Relaxed crystal structures

CsK2As (P4/mmm), relaxed in PBE:
{"group": "P4/mmm", "cell": {"a": 6.521, "c": 7.263}, "sites": [["As", "1a", 0, 0, 0], ["Cs", "1b", 0, 0, 0.5], ["K", "2f", 0, 0.5, 0]]}

Cs3K4AsTe2 (P63/mmc), relaxed in PBE:
{"group": "P6_3/mmc", "cell": {"a": 6.165, "c": 30.229}, "sites": [["As", "2b", 0, 0, 0.25], ["Te", "4f", "1/3", "2/3", 0.076], ["Cs", "2d", "1/3", "2/3", 0.75], ["K", "4f", "1/3", "2/3", 0.1918], ["Cs", "4e", 0, 0, 0.1225], ["K", "4f", "1/3", "2/3", 0.9603]]}

Cs6K6As2Te3 (R-3m), relaxed in PBE:
{"group": "R-3m", "cell": {"a": 6.095, "c": 79.859}, "sites": [["Te", "3a", 0, 0, 0], ["Te", "6c", 0, 0, 0.1328], ["As", "6c", 0, 0, 0.3997], ["K", "6c", 0, 0, 0.733], ["K", "6c", 0, 0, 0.0442], ["K", "6c", 0, 0, 0.0885], ["Cs", "6c", 0, 0, 0.3513], ["Cs", "6c", 0, 0, 0.4479], ["Cs", "6c", 0, 0, 0.8173]]}

Cs3K3BiAs (P-6m2), relaxed in PBE:
{"group": "P-6m2", "cell": {"a": 6.394, "c": 11.266}, "sites": [["As", "1c", "1/3", "2/3", 0], ["Bi", "1f", "2/3", "1/3", 0.5], ["Cs", "1a", 0, 0, 0], ["K", "1b", 0, 0, 0.5], ["Cs", "2h", "1/3", "2/3", 0.3236], ["K", "2i", "2/3", "1/3", 0.1656]]}

Cs7K7As2Te4 (P3m1), relaxed in PBE:
{"group": "P3m1", "cell": {"a": 6.098, "c": 31.649}, "sites": [["Te", "1b", "1/3", "2/3", 0.0794], ["Te", "1b", "1/3", "2/3", 0.4145], ["Te", "1c", "2/3", "1/3", 0.5854], ["Te", "1c", "2/3", "1/3", 0.9206], ["As", "1a", 0, 0, 0.2469], ["As", "1a", 0, 0, 0.7531], ["Cs", "1a", 0, 0, 0.1251], ["Cs", "1a", 0, 0, 0.3686], ["Cs", "1a", 0, 0, 0.6313], ["Cs", "1a", 0, 0, 0.8752], ["Cs", "1c", "2/3", "1/3", 0.4595], ["Cs", "1c", "2/3", "1/3", 0.0392], ["Cs", "1b", "1/3", "2/3", 0.5403], ["K", "1b", "1/3", "2/3", 0.1908], ["K", "1b", "1/3", "2/3", 0.3029], ["K", "1b", "1/3", "2/3", 0.7531], ["K", "1b", "1/3", "2/3", 0.9599], ["K", "1c", "2/3", "1/3", 0.2469], ["K", "1c", "2/3", "1/3", 0.6969], ["K", "1c", "2/3", "1/3", 0.8088]]}
